Relaxed structures from a DFT study of Sc on Al's site in GaAlAs2 (P-4m2)

They can include metastable forms and reference structures, such as a clean host or a free molecule. Learned potentials proposed many of the starting structures, and made any amorphous part.

A periodic cell (Al11As24Ga12Sc), relaxed in r2SCAN:
48
Lattice="-4.0142 -8.0284 -5.6691 4.0142 -8.0284 5.6691 -8.0284 4.0142 5.6691" pbc="T T T"
Al -6.047 -6.03 -2.857
Sc -2.002 -6.013 -2.808
As -2.025 -12.051 -1.443
As -6.018 -8.02 -1.421
As -6.007 -4.027 -1.447
As -2.01 -8.125 -1.336
As -1.999 -3.904 -1.332
Ga -0.024 -12.035 -0.027
Ga -4.037 -8.054 0.041
Ga 0.021 -8.05 0.03
Ga -8.006 -4.037 -0.031
Ga -4.034 -3.985 0.032
Ga 0.028 -3.974 0.038
As -7.941 -2.008 1.345
As -0.086 -14.057 1.355
As -4.036 -10.059 1.449
As 0.003 -10.06 1.434
As -8.018 -6.022 1.42
As -4.008 -6.017 1.423
As 0.012 -6.013 1.411
As -4.002 -1.986 1.45
As 0.018 -1.971 1.447
Al -6.041 -10.047 2.848
Al -2.01 -10.036 2.834
Al 2.006 -10.026 2.833
Al -10.018 -6.028 2.84
Al -6.014 -6.022 2.835
Al -1.991 -6.007 2.82
Al -6.009 -2 2.839
Al -1.99 -1.999 2.848
As -6.03 -12.055 4.248
As -6.028 -8.03 4.24
As -1.99 -8.014 4.216
As 1.985 -8.02 4.222
As -6.024 -4.015 4.241
As -2.011 -4.012 4.241
As -6.027 0.008 4.247
Ga -3.994 -8.015 5.63
Ga 3.987 -8.041 5.636
Ga -0.004 -8.029 5.67
Ga -4.018 -4.018 5.666
Ga -0.007 -4.014 5.666
Ga -4.014 0.004 5.664
As -4.023 -6.029 7.08
As -0.029 -6.022 7.085
As -4.016 -2.008 7.082
Al -2.025 -6.022 8.5
Al -6.02 -2.005 8.493

A periodic cell (Al11As24Ga12Sc, charge -2, atomic moments summing to 0.9 μB), relaxed in r2SCAN:
48
Lattice="-4.0142 -8.0284 -5.6691 4.0142 -8.0284 5.6691 -8.0284 4.0142 5.6691" pbc="T T T"
Al -6.053 -6.036 -2.864
Sc -2.07 -6.005 -2.867
Al -2.001 -9.996 -2.81
As -2.029 -12.034 -1.467
As -5.981 -4.038 -1.452
As -6.001 -8.016 -1.405
As -1.986 -8.096 -1.322
As -1.98 -3.921 -1.318
Ga -4.002 -12.05 0.014
Ga -0.025 -12.032 -0.036
Ga -8.018 -8.013 0.012
Ga -7.976 -4.019 -0.015
Ga -3.992 -8.053 0.069
Ga 0.021 -8.059 0.061
Ga -3.995 -3.985 0.056
Ga 0.028 -3.957 0.062
As -0.167 -14.061 1.285
As -7.948 -2.007 1.346
As 0.002 -10.084 1.433
As -8.036 -6.013 1.425
As -4.023 -6.014 1.437
As 0.009 -6.005 1.403
As -4.039 -10.071 1.452
As -4.019 -1.972 1.455
As 0.01 -1.952 1.455
Al -6.041 -10.053 2.846
Al -2.002 -10.056 2.828
Al 1.999 -10.066 2.845
Al -6.024 -6.02 2.837
Al -1.988 -6.003 2.811
Al -6.028 -1.995 2.84
Al -1.997 -1.984 2.85
As -6.022 -12.06 4.241
As -6.02 -8.03 4.231
As -1.977 -8.018 4.189
As 1.993 -8.036 4.195
As -6.026 -4.013 4.246
As -1.998 -4.009 4.239
As -6.024 0.01 4.253
Ga -3.965 -8.033 5.64
Ga 0.011 -8.032 5.666
Ga -4.009 -4.025 5.674
As -4.04 -6.035 7.076
As -0.046 -6.034 7.082
As -4.021 -2.009 7.078
Al -2.039 -6.025 8.495
Al -6.029 -2.003 8.488
Ga -4.038 -4.036 11.303

A periodic cell (Al11As24Ga12Sc, charge -4), relaxed in r2SCAN:
48
Lattice="-4.0142 -8.0284 -5.6691 4.0142 -8.0284 5.6691 -8.0284 4.0142 5.6691" pbc="T T T"
Al -6.064 -6.039 -2.866
Sc -2.13 -6 -2.889
Al -2.012 -9.955 -2.811
As -2.025 -12.022 -1.495
As -5.958 -4.039 -1.459
As -5.989 -8.012 -1.404
As -1.964 -8.065 -1.32
As -1.952 -3.946 -1.314
Ga -3.976 -12.053 0.027
Ga -8.004 -8.011 0.03
Ga -7.945 -4.01 0.007
Ga 0.04 -8.081 0.099
Ga -3.959 -8.043 0.092
Ga -3.957 -3.981 0.08
Ga 0.051 -3.941 0.105
As -0.216 -14.069 1.254
As -4.048 -10.073 1.443
As -0.013 -10.122 1.437
As -8.051 -6.01 1.43
As -4.037 -6.006 1.444
As 0.003 -6.009 1.392
As -7.991 -2.008 1.368
As -4.047 -1.963 1.46
As -0.01 -1.912 1.46
Al -6.042 -10.052 2.835
Al -2.01 -10.063 2.822
Al 1.989 -10.109 2.839
Al -6.03 -6.02 2.838
Al -1.984 -6.002 2.801
Al -6.052 -1.993 2.845
Al -2.013 -1.975 2.848
As -6.008 -12.057 4.23
As 1.992 -8.053 4.161
As -6.011 -8.035 4.222
As -1.969 -8.022 4.172
As -6.024 -4.015 4.244
As -1.983 -4.008 4.225
As -6.019 0.014 4.252
Ga -8.043 -8.028 5.631
Ga -3.942 -8.044 5.662
Ga 0.03 -8.03 5.674
Ga -3.991 -4.029 5.681
As -4.059 -6.037 7.076
As -0.065 -6.038 7.082
As -4.029 -2.011 7.071
Al -2.05 -6.026 8.489
Al -6.034 -2.003 8.474
Ga -4.029 -4.033 11.288

A periodic cell (Al11As24Ga12Sc, charge -4, atomic moments summing to 0.8 μB), relaxed in r2SCAN:
48
Lattice="-4.0142 -8.0284 -5.6691 4.0142 -8.0284 5.6691 -8.0284 4.0142 5.6691" pbc="T T T"
Sc -2.319 -5.945 -2.894
Al -5.94 -6.041 -2.83
As -2.036 -12.001 -1.503
As -5.947 -4.03 -1.451
As -6.007 -8.024 -1.399
As -1.958 -8.035 -1.374
As -1.947 -3.926 -1.294
Ga -3.961 -12.069 0.046
Ga -3.959 -8.053 0.021
Ga -8.011 -8.022 0.029
Ga -7.931 -3.961 0.031
Ga 0.035 -8.079 0.059
Ga -3.949 -3.985 0.063
Ga 0.047 -3.945 0.12
As -0.27 -14.097 1.111
As -0.014 -10.122 1.42
As -8.03 -6.011 1.426
As -4.01 -6.03 1.42
As 0.004 -6.023 1.412
As -4.038 -10.061 1.453
As -8.062 -1.975 1.468
As -4.044 -1.971 1.486
As -0.008 -1.909 1.462
Al -2.001 -10.065 2.827
Al 1.982 -10.121 2.827
Al -6 -6.016 2.821
Al -1.984 -6.016 2.817
Al 1.988 -6.013 2.831
Al -10.027 -5.949 2.841
Al -6.028 -10.051 2.853
Al -6.055 -1.971 2.852
Al -2.012 -1.986 2.859
As 1.94 -8.073 4.14
As -5.989 -12.07 4.229
As -5.996 -8.016 4.218
As -1.985 -8.035 4.207
As -6.002 -4.012 4.233
As -1.97 -4.013 4.234
As -6.022 0.025 4.273
Ga -8.038 -8.016 5.582
Ga -3.969 -8.054 5.694
Ga 0.013 -8.031 5.693
Ga -3.977 -4.026 5.688
As -0.003 -6.05 7.128
As -4.044 -6.036 7.098
As -4.029 -2.011 7.11
Al -2.018 -6.035 8.491
Ga -4.049 -4.089 11.2

A periodic cell (Al11As24Ga12Sc, charge -3, atomic moments summing to 0.4 μB), relaxed in r2SCAN:
48
Lattice="-4.0142 -8.0284 -5.6691 4.0142 -8.0284 5.6691 -8.0284 4.0142 5.6691" pbc="T T T"
Al -6.049 -6.039 -2.872
Sc -2.1 -6.028 -2.871
Al -1.998 -9.962 -2.822
As -2.035 -12.023 -1.495
As -5.983 -4.039 -1.461
As -5.973 -8.014 -1.417
As -1.964 -8.095 -1.311
As -1.964 -3.936 -1.341
Ga -4.006 -12.046 0.002
Ga -7.987 -8.016 0.012
Ga -7.973 -4.013 -0.004
Ga -3.99 -3.984 0.038
Ga 0.041 -8.069 0.09
Ga -3.954 -8.046 0.092
As -0.184 -14.051 1.266
As -4.041 -10.083 1.45
As -0.001 -10.107 1.431
As -8.037 -6.008 1.423
As -4.026 -5.99 1.439
As 0.011 -6 1.399
As -7.972 -2.014 1.362
As -4.024 -1.982 1.448
As 0.006 -1.938 1.452
Al -6.036 -10.058 2.839
Al -1.999 -10.058 2.819
Al 2.001 -10.068 2.835
Al -6.021 -6.006 2.831
Al -1.983 -6.006 2.804
Al -6.031 -2.005 2.832
Al -1.997 -1.978 2.841
As -6.014 -12.057 4.239
As -6.007 -8.027 4.212
As -1.953 -8.022 4.175
As 2.003 -8.041 4.179
As -6.026 -4.011 4.249
As -2.004 -4.008 4.229
As -6.006 0.009 4.236
Ga -8.051 -8.022 5.608
Ga -3.935 -8.04 5.646
Ga 0.046 -8.023 5.681
Ga -4.011 -4.027 5.681
Ga -7.984 0.063 5.728
As -4.042 -6.031 7.076
As -0.05 -6.015 7.083
As -4.019 -2.014 7.076
Al -2.037 -6.014 8.49
Al -6.024 -2.011 8.476
Ga -4.025 -4.029 11.303

A periodic cell (Al11As24Ga12Sc, charge -3, atomic moments summing to 1.2 μB), relaxed in r2SCAN:
48
Lattice="-4.0142 -8.0284 -5.6691 4.0142 -8.0284 5.6691 -8.0284 4.0142 5.6691" pbc="T T T"
Sc -2.248 -5.978 -2.902
Al -5.958 -6.045 -2.83
As -2.046 -12.005 -1.5
As -6.002 -8.023 -1.397
As -5.969 -4.036 -1.44
As -1.968 -8.048 -1.346
As -1.95 -3.93 -1.317
Ga -3.984 -12.069 0.033
Ga -3.97 -8.065 0.035
Ga -8.009 -8.022 0.02
Ga -7.968 -3.985 0.002
Ga -3.965 -3.993 0.034
Ga 0.021 -8.071 0.066
Ga 0.039 -3.942 0.096
As -0.243 -14.06 1.148
As -0.002 -10.114 1.419
As -8.023 -6.005 1.42
As -4.001 -6.022 1.41
As 0.008 -6.013 1.411
As -8.01 -2 1.42
As -4.035 -10.079 1.46
As -4.027 -1.985 1.472
As 0.001 -1.92 1.469
Al -2 -10.066 2.832
Al 1.989 -10.085 2.838
Al -5.996 -6.006 2.819
Al -1.987 -6.014 2.82
Al 1.986 -6.022 2.838
Al -10.021 -5.943 2.849
Al -6.04 -1.983 2.849
Al -6.033 -10.058 2.858
Al -2.01 -1.983 2.865
As -6.011 -12.072 4.242
As 1.958 -8.057 4.178
As -5.997 -8.013 4.211
As -1.985 -8.033 4.21
As -6.017 -4.013 4.249
As -1.987 -4.012 4.248
As -6.021 0.017 4.264
Ga -8.052 -8.001 5.564
Ga -3.971 -8.049 5.677
Ga 0.007 -8.034 5.695
Ga -4.002 -4.021 5.683
As -4.033 -6.031 7.088
As -0.003 -6.044 7.118
As -4.029 -2.013 7.108
Al -2.018 -6.034 8.494
Ga -4.05 -4.067 11.252

A periodic cell (Al11As24Ga12Sc, charge -1, atomic moments summing to 0.5 μB), relaxed in r2SCAN:
48
Lattice="-4.0142 -8.0284 -5.6691 4.0142 -8.0284 5.6691 -8.0284 4.0142 5.6691" pbc="T T T"
Al -6.049 -6.033 -2.865
Sc -2.055 -6.006 -2.811
As -2.028 -12.042 -1.454
As -5.994 -4.034 -1.454
As -6.01 -8.018 -1.416
As -1.995 -8.13 -1.32
As -1.985 -3.887 -1.319
Ga -4.013 -12.046 0.005
Ga 0.023 -8.06 0.04
Ga -8.022 -8.016 0
Ga -7.99 -4.017 -0.022
Ga -4.014 -3.981 0.037
Ga 0.029 -3.966 0.046
Ga -4.015 -8.059 0.054
As -0.137 -14.058 1.313
As 0.009 -10.069 1.441
As -8.03 -6.016 1.423
As -4.021 -6.014 1.434
As 0.013 -6.01 1.413
As -7.959 -2.01 1.358
As -4.036 -10.065 1.46
As -4.014 -1.979 1.455
As 0.018 -1.969 1.458
Al -6.04 -10.051 2.849
Al -1.999 -10.049 2.83
Al -6.023 -6.019 2.834
Al -1.99 -6.005 2.813
Al -6.025 -1.996 2.832
Al -1.992 -1.991 2.846
Al -10.019 -6.009 2.852
As -6.027 -12.062 4.241
As -6.023 -8.027 4.23
As -1.983 -8.017 4.196
As 1.994 -8.026 4.21
As -6.025 -4.011 4.242
As -2.004 -4.009 4.238
As -6.026 0.007 4.249
Ga -8.049 -8.019 5.631
Ga -3.976 -8.039 5.633
Ga 0.004 -8.031 5.661
Ga -4.014 -4.022 5.666
As -4.031 -6.034 7.074
As -0.04 -6.03 7.085
As -4.015 -2.008 7.08
Al -6.017 -6.023 8.507
Al -2.035 -6.025 8.495
Al -6.019 -2.003 8.492
Ga -4.035 -4.033 11.304

A periodic cell (Al23As48Ga24Sc, charge -1, atomic moments summing to 0.5 μB), relaxed in r2SCAN:
96
Lattice="8.0284 0 -11.3381 4.0142 12.0426 -5.6691 8.0284 4.0142 11.3381" pbc="T T T"
Al 10.048 10.038 -14.166
As 10.04 8.031 -12.756
As 10.043 12.048 -12.754
As 14.063 11.935 -12.68
Ga 8.034 8.027 -11.337
Ga 12.045 8.017 -11.33
Ga 12.04 12.013 -11.308
As 7.917 2.011 -9.997
As 8.038 6.027 -9.906
As 12.039 6.017 -9.907
As 8.033 10.04 -9.912
As 12.042 10.016 -9.89
As 16.057 14.047 -9.914
Sc 10.04 2.02 -8.491
Al 6.03 6.019 -8.496
Al 10.043 6.062 -8.488
Al 6.024 10.036 -8.501
Al 10.043 10.04 -8.503
Al 14.052 10.031 -8.487
Al 14.053 14.049 -8.499
As 6.029 4.014 -7.086
As 6.028 8.032 -7.087
As 14.054 8.027 -7.08
As 10.037 8.062 -7.082
As 6.028 12.043 -7.088
As 10.062 12.047 -7.116
As 14.058 12.048 -7.085
As 10.047 4.14 -6.999
Ga 4.021 0.001 -5.671
Ga 4.026 4.013 -5.666
Ga 4.024 8.029 -5.665
Ga 8.034 8.031 -5.663
Ga 12.044 8.04 -5.667
Ga 8.065 12.026 -5.695
Ga 16.07 12.039 -5.67
Ga 12.048 12.05 -5.675
Ga 8.021 4.033 -5.634
Ga 12.065 4.045 -5.628
As 4.024 2.01 -4.241
As 8.036 2.007 -4.238
As 4.018 6.024 -4.239
As 8.023 6.042 -4.222
As 12.057 6.053 -4.212
As 4.027 10.037 -4.238
As 8.029 10.042 -4.238
As 16.061 10.043 -4.238
As 12.038 10.053 -4.244
As 12.08 14.056 -4.24
As 16.077 14.05 -4.239
Al 2.017 2.005 -2.829
Al 6.035 2.01 -2.838
Al 2.009 6.019 -2.829
Al 6.025 6.022 -2.828
Al 10.033 6.025 -2.822
Al 14.068 6.031 -2.822
Al 6.033 10 -2.817
Al 10.031 10.04 -2.831
Al 14.047 10.049 -2.844
Al 10.071 14.049 -2.838
Al 14.078 14.053 -2.829
As 2.011 4.017 -1.419
As 6.043 4.021 -1.438
As 10.034 4.015 -1.417
As 14.038 4.004 -1.441
As 6.018 8.006 -1.408
As 10.03 8.037 -1.415
As 14.034 8.053 -1.435
As 10.037 12.047 -1.418
As 14.057 12.048 -1.42
Ga 4.043 4.017 -0.022
Ga 8.031 4.018 0.004
Ga 12.042 4.008 0
Ga 8.025 8.022 0.006
Ga 12.037 8.032 0.005
Ga 16.037 8.051 -0.03
Ga 8.049 12.01 0.032
Ga 12.045 12.035 -0.002
As 4.122 2.001 1.358
As 8.017 6.023 1.437
As 12.013 6.024 1.425
As 12.052 10.04 1.437
As 12.046 14.046 1.429
As 8.046 10.016 1.46
Al 6.009 6.018 2.843
Al 10.023 6.018 2.84
Al 14.014 6.02 2.827
Al 10.034 14.039 2.826
Al 10.056 10.023 2.856
As 10.049 12.043 4.249
As 6.022 4.014 4.256
As 10.037 4.018 4.255
As 10.044 8.021 4.262
Ga 12.025 16.036 5.64
Ga 8.03 4.01 5.675
Ga 8.034 8.025 5.679
As 8.041 6.023 7.103

A periodic cell (Al23As48Ga24Sc), relaxed in r2SCAN:
96
Lattice="8.0284 0 -11.3381 4.0142 12.0426 -5.6691 8.0284 4.0142 11.3381" pbc="T T T"
Al 10.047 10.036 -14.173
As 10.036 8.03 -12.76
As 10.037 12.044 -12.758
As 14.05 11.929 -12.671
Ga 8.03 8.029 -11.337
Ga 12.039 8.027 -11.336
Ga 12.023 12.021 -11.306
As 7.917 2.013 -9.999
As 8.037 6.028 -9.91
As 12.038 6.024 -9.912
As 8.03 10.04 -9.915
As 12.039 10.02 -9.896
As 16.055 14.049 -9.92
Sc 10.039 2 -8.505
Al 6.029 6.021 -8.5
Al 10.038 6.055 -8.487
Al 6.022 10.036 -8.506
Al 10.034 10.037 -8.503
Al 14.054 10.032 -8.495
As 6.023 4.012 -7.09
As 6.021 8.031 -7.09
As 14.049 8.027 -7.083
As 10.035 8.055 -7.079
As 6.024 12.041 -7.09
As 10.052 12.043 -7.111
As 14.055 12.045 -7.09
As 10.04 4.119 -7.007
Ga 4.014 0 -5.67
Ga 4.02 4.014 -5.665
Ga 4.016 8.032 -5.666
Ga 8.027 8.037 -5.669
Ga 12.043 8.036 -5.664
Ga 8.055 12.028 -5.699
Ga 16.063 12.046 -5.672
Ga 12.045 12.052 -5.675
Ga 8.011 4.042 -5.64
Ga 12.064 4.043 -5.635
As 12.037 10.051 -4.251
As 4.019 2.009 -4.246
As 8.033 2.014 -4.247
As 4.015 6.026 -4.246
As 8.024 6.047 -4.23
As 12.057 6.047 -4.22
As 4.026 10.04 -4.244
As 8.028 10.044 -4.244
As 16.059 10.045 -4.246
As 12.078 14.057 -4.247
As 16.074 14.055 -4.247
Al 2.014 2.006 -2.834
Al 6.026 2.009 -2.84
Al 10.039 2.007 -2.834
Al 2.009 6.021 -2.835
Al 6.02 6.023 -2.834
Al 10.037 6.027 -2.827
Al 14.065 6.032 -2.823
Al 6.026 9.999 -2.82
Al 10.036 10.039 -2.835
Al 14.043 10.051 -2.848
Al 10.077 14.051 -2.84
Al 14.074 14.053 -2.833
As 2.007 4.015 -1.42
As 6.038 4.021 -1.438
As 10.036 4.016 -1.422
As 14.036 4.003 -1.442
As 6.017 8.004 -1.41
As 10.032 8.036 -1.416
As 14.034 8.053 -1.435
As 10.038 12.044 -1.419
As 14.055 12.048 -1.421
Ga 4.037 4.035 -0.028
Ga 8.03 4.019 0.001
Ga 12.041 4.017 -0.003
Ga 8.025 8.023 0.005
Ga 12.037 8.038 0.003
Ga 16.036 8.054 -0.025
Ga 8.049 12.013 0.031
Ga 12.047 12.042 -0.002
As 4.132 2.013 1.341
As 8.017 6.022 1.428
As 12.011 6.028 1.42
As 12.05 10.043 1.429
As 12.043 14.051 1.422
As 8.045 10.017 1.451
Al 6.014 6.021 2.838
Al 10.019 6.02 2.838
Al 14.014 6.02 2.824
Al 10.03 14.039 2.823
Al 10.051 10.024 2.851
As 10.041 12.042 4.248
As 6.023 4.015 4.252
As 10.036 4.016 4.251
As 10.039 8.022 4.26
Ga 12.022 16.039 5.641
Ga 8.03 4.016 5.672
Ga 8.028 8.032 5.674
As 8.036 6.027 7.095

A periodic cell (Al11As24Ga12Sc), relaxed in HSE06:
48
Lattice="-4.0142 -8.0284 -5.6691 4.0142 -8.0284 5.6691 -8.0284 4.0142 5.6691" pbc="T T T"
Al -6.05 -6.031 -2.854
Sc -2.002 -6.014 -2.816
As -2.027 -12.053 -1.442
As -6.023 -8.023 -1.419
As -6.006 -4.029 -1.444
As -2.006 -8.141 -1.328
As -2.001 -3.89 -1.326
Ga -0.025 -12.028 -0.031
Ga -4.039 -8.051 0.039
Ga 0.022 -8.051 0.036
Ga -8.009 -4.035 -0.033
Ga -4.034 -3.987 0.036
Ga 0.027 -3.976 0.038
As -0.106 -14.053 1.338
As -7.916 -2.008 1.336
As -4.03 -10.055 1.444
As 0.005 -10.059 1.436
As -8.022 -6.02 1.417
As -4.012 -6.019 1.426
As 0.008 -6.012 1.413
As -3.998 -1.983 1.443
As 0.017 -1.978 1.447
Al -6.035 -10.046 2.844
Al -2.009 -10.04 2.834
Al 2.007 -10.017 2.835
Al -10.021 -6.034 2.841
Al -6.019 -6.022 2.835
Al -1.994 -6.008 2.822
Al -5.997 -1.999 2.841
Al -1.991 -2 2.847
As -6.031 -12.054 4.243
As -6.026 -8.031 4.238
As -1.994 -8.017 4.215
As 1.99 -8.016 4.226
As -6.026 -4.015 4.242
As -2.007 -4.012 4.242
As -6.025 0.007 4.249
Ga -3.993 -8.013 5.632
Ga 3.989 -8.046 5.64
Ga -0.005 -8.025 5.666
Ga -4.017 -4.014 5.664
Ga -0.006 -4.017 5.671
Ga -4.015 0 5.67
As -4.024 -6.024 7.079
As -0.029 -6.025 7.086
As -4.016 -2.01 7.087
Al -2.026 -6.023 8.498
Al -6.023 -2.005 8.494

A periodic cell (Al11As24Ga12Sc, charge -1, net moment 1 μB), relaxed in HSE06:
48
Lattice="-4.0142 -8.0284 -5.6691 4.0142 -8.0284 5.6691 -8.0284 4.0142 5.6691" pbc="T T T"
Al -6.049 -6.033 -2.865
Sc -2.055 -6.006 -2.811
As -2.028 -12.042 -1.454
As -5.994 -4.034 -1.454
As -6.01 -8.018 -1.416
As -1.995 -8.13 -1.32
As -1.985 -3.887 -1.319
Ga -4.013 -12.046 0.005
Ga 0.023 -8.06 0.04
Ga -8.022 -8.016 0
Ga -7.99 -4.017 -0.022
Ga -4.014 -3.981 0.037
Ga 0.029 -3.966 0.046
Ga -4.015 -8.059 0.054
As -0.137 -14.058 1.313
As 0.009 -10.069 1.441
As -8.03 -6.016 1.423
As -4.021 -6.014 1.434
As 0.013 -6.01 1.413
As -7.959 -2.01 1.358
As -4.036 -10.065 1.46
As -4.014 -1.979 1.455
As 0.018 -1.969 1.458
Al -6.04 -10.051 2.849
Al -1.999 -10.049 2.83
Al -6.023 -6.019 2.834
Al -1.99 -6.005 2.813
Al -6.025 -1.996 2.832
Al -1.992 -1.991 2.846
Al -10.019 -6.009 2.852
As -6.027 -12.062 4.241
As -6.023 -8.027 4.23
As -1.983 -8.017 4.196
As 1.994 -8.026 4.21
As -6.025 -4.011 4.242
As -2.004 -4.009 4.238
As -6.026 0.007 4.249
Ga -8.049 -8.019 5.631
Ga -3.976 -8.039 5.633
Ga 0.004 -8.031 5.661
Ga -4.014 -4.022 5.666
As -4.031 -6.034 7.074
As -0.04 -6.03 7.085
As -4.015 -2.008 7.08
Al -6.017 -6.023 8.507
Al -2.035 -6.025 8.495
Al -6.019 -2.003 8.492
Ga -4.035 -4.033 11.304

A periodic cell (Al11As24Ga12Sc, charge -2, net moment 2 μB), relaxed in HSE06:
48
Lattice="-4.0142 -8.0284 -5.6691 4.0142 -8.0284 5.6691 -8.0284 4.0142 5.6691" pbc="T T T"
Al -6.053 -6.036 -2.864
Sc -2.07 -6.005 -2.867
Al -2.001 -9.996 -2.81
As -2.029 -12.034 -1.467
As -5.981 -4.038 -1.452
As -6.001 -8.016 -1.405
As -1.986 -8.096 -1.322
As -1.98 -3.921 -1.318
Ga -4.002 -12.05 0.014
Ga -0.025 -12.032 -0.036
Ga -8.018 -8.013 0.012
Ga -7.976 -4.019 -0.015
Ga -3.992 -8.053 0.069
Ga 0.021 -8.059 0.061
Ga -3.995 -3.985 0.056
Ga 0.028 -3.957 0.062
As -0.167 -14.061 1.285
As -7.948 -2.007 1.346
As 0.002 -10.084 1.433
As -8.036 -6.013 1.425
As -4.023 -6.014 1.437
As 0.009 -6.005 1.403
As -4.039 -10.071 1.452
As -4.019 -1.972 1.455
As 0.01 -1.952 1.455
Al -6.041 -10.053 2.846
Al -2.002 -10.056 2.828
Al 1.999 -10.066 2.845
Al -6.024 -6.02 2.837
Al -1.988 -6.003 2.811
Al -6.028 -1.995 2.84
Al -1.997 -1.984 2.85
As -6.022 -12.06 4.241
As -6.02 -8.03 4.231
As -1.977 -8.018 4.189
As 1.993 -8.036 4.195
As -6.026 -4.013 4.246
As -1.998 -4.009 4.239
As -6.024 0.01 4.253
Ga -3.965 -8.033 5.64
Ga 0.011 -8.032 5.666
Ga -4.009 -4.025 5.674
As -4.04 -6.035 7.076
As -0.046 -6.034 7.082
As -4.021 -2.009 7.078
Al -2.039 -6.025 8.495
Al -6.029 -2.003 8.488
Ga -4.038 -4.036 11.303

A periodic cell (Al11As24Ga12Sc, charge -4), relaxed in HSE06:
48
Lattice="-4.0142 -8.0284 -5.6691 4.0142 -8.0284 5.6691 -8.0284 4.0142 5.6691" pbc="T T T"
Al -6.051 -6.045 -2.86
Sc -2.129 -5.996 -2.894
Al -2.009 -9.944 -2.808
As -2.026 -12.014 -1.493
As -5.963 -4.039 -1.46
As -5.986 -8.023 -1.402
As -1.967 -8.043 -1.32
As -1.958 -3.965 -1.312
Ga -3.985 -12.058 0.023
Ga -8.005 -8.007 0.027
Ga -7.948 -4.013 0.011
Ga 0.036 -8.076 0.096
Ga -3.962 -8.043 0.094
Ga -3.965 -3.981 0.079
Ga 0.046 -3.945 0.102
As -0.205 -14.073 1.256
As -4.055 -10.079 1.441
As -0.013 -10.117 1.437
As -8.048 -6.011 1.436
As -4.026 -6.005 1.44
As 0.011 -6.009 1.392
As -7.997 -2.01 1.368
As -4.05 -1.96 1.459
As 0 -1.914 1.456
Al -6.047 -10.054 2.836
Al -2.014 -10.06 2.82
Al 1.991 -10.124 2.838
Al -6.023 -6.024 2.836
Al -1.979 -6 2.801
Al -6.057 -1.991 2.843
Al -2.01 -1.977 2.837
As -6.001 -12.056 4.236
As 1.983 -8.063 4.156
As -6.009 -8.038 4.227
As -1.97 -8.018 4.176
As -6.027 -4.015 4.239
As -1.99 -4.003 4.222
As -6.024 0.016 4.252
Ga -8.042 -8.03 5.634
Ga -3.946 -8.044 5.666
Ga 0.027 -8.025 5.676
Ga -3.994 -4.029 5.682
As -4.054 -6.038 7.077
As -0.053 -6.036 7.091
As -4.03 -2.007 7.066
Al -2.045 -6.022 8.489
Al -6.029 -2.003 8.481
Ga -4.031 -4.033 11.281

A periodic cell (Al11As24Ga12Sc, charge -3, net moment 1 μB), relaxed in HSE06:
48
Lattice="-4.0142 -8.0284 -5.6691 4.0142 -8.0284 5.6691 -8.0284 4.0142 5.6691" pbc="T T T"
Al -6.042 -6.051 -2.868
Sc -2.097 -6.028 -2.883
Al -1.994 -9.948 -2.816
As -2.039 -12.022 -1.501
As -5.989 -4.04 -1.469
As -5.962 -8.024 -1.407
As -1.963 -8.072 -1.308
As -1.974 -3.955 -1.345
Ga -7.983 -8.008 0.011
Ga -7.975 -4.014 -0.001
Ga -3.998 -3.982 0.035
Ga 0.041 -8.069 0.09
Ga -3.949 -8.047 0.101
Ga 0.035 -3.955 0.054
As -0.176 -14.045 1.267
As -4.047 -10.091 1.45
As -0.001 -10.106 1.435
As -8.034 -6.005 1.428
As -4.017 -5.986 1.432
As 0.015 -6 1.393
As -7.975 -2.016 1.36
As -4.03 -1.982 1.45
As 0.015 -1.942 1.451
Al -6.043 -10.061 2.839
Al -2.004 -10.05 2.82
Al 2.003 -10.077 2.835
Al -6.015 -6.013 2.83
Al -1.978 -6.007 2.802
Al -6.037 -2.002 2.833
Al -1.997 -1.975 2.832
As -6.012 -12.055 4.245
As -6.003 -8.033 4.219
As -1.95 -8.016 4.184
As 2.004 -8.048 4.182
As -6.032 -4.013 4.241
As -2.013 -4.003 4.222
As -6.009 0.012 4.242
Ga -8.052 -8.016 5.606
Ga -3.935 -8.04 5.652
Ga 0.048 -8.023 5.685
Ga -4.019 -4.026 5.676
Ga -0.001 -4.022 5.666
As -4.038 -6.029 7.076
As -0.042 -6.014 7.085
As -4.021 -2.01 7.066
Al -2.032 -6.011 8.491
Al -6.021 -2.018 8.478
Ga -4.023 -4.027 11.308

A periodic cell (Al11As24Ga12Sc), relaxed in DD-RSH-CAM:
48
Lattice="-4.0142 -8.0284 -5.6691 4.0142 -8.0284 5.6691 -8.0284 4.0142 5.6691" pbc="T T T"
Al -6.055 -6.031 -2.854
Sc -2.001 -6.014 -2.815
As -6.008 -4.029 -1.451
As -2.026 -12.054 -1.448
As -6.021 -8.022 -1.424
As -2.007 -8.146 -1.331
As -1.999 -3.886 -1.329
Ga -0.025 -12.028 -0.031
Ga -4.039 -8.053 0.042
Ga 0.024 -8.05 0.035
Ga -8.008 -4.038 -0.032
Ga -4.036 -3.984 0.035
Ga 0.028 -3.977 0.04
As -0.11 -14.054 1.345
As -7.912 -2.007 1.337
As 0.004 -10.057 1.439
As -8.021 -6.023 1.425
As -4.012 -6.017 1.428
As 0.007 -6.014 1.42
As 0.017 -1.975 1.45
As -4.031 -10.058 1.453
As -3.996 -1.985 1.452
Al -6.038 -10.047 2.845
Al -2.007 -10.039 2.834
Al 2.005 -10.015 2.835
Al -10.022 -6.037 2.84
Al -6.016 -6.022 2.835
Al -1.996 -6.008 2.822
Al -5.996 -1.999 2.842
Al -1.988 -2 2.849
As -6.029 -12.054 4.239
As -6.028 -8.03 4.232
As -1.991 -8.017 4.21
As 1.988 -8.014 4.219
As -6.023 -4.015 4.238
As -2.009 -4.012 4.236
As -6.027 0.008 4.243
Ga -3.993 -8.01 5.629
Ga 3.988 -8.045 5.637
Ga -0.005 -8.028 5.668
Ga -4.016 -4.016 5.666
Ga -0.007 -4.015 5.669
Ga -4.016 0.002 5.668
As -4.025 -6.027 7.087
As -0.031 -6.023 7.088
As -4.016 -2.008 7.088
Al -2.025 -6.023 8.499
Al -6.021 -2.004 8.493
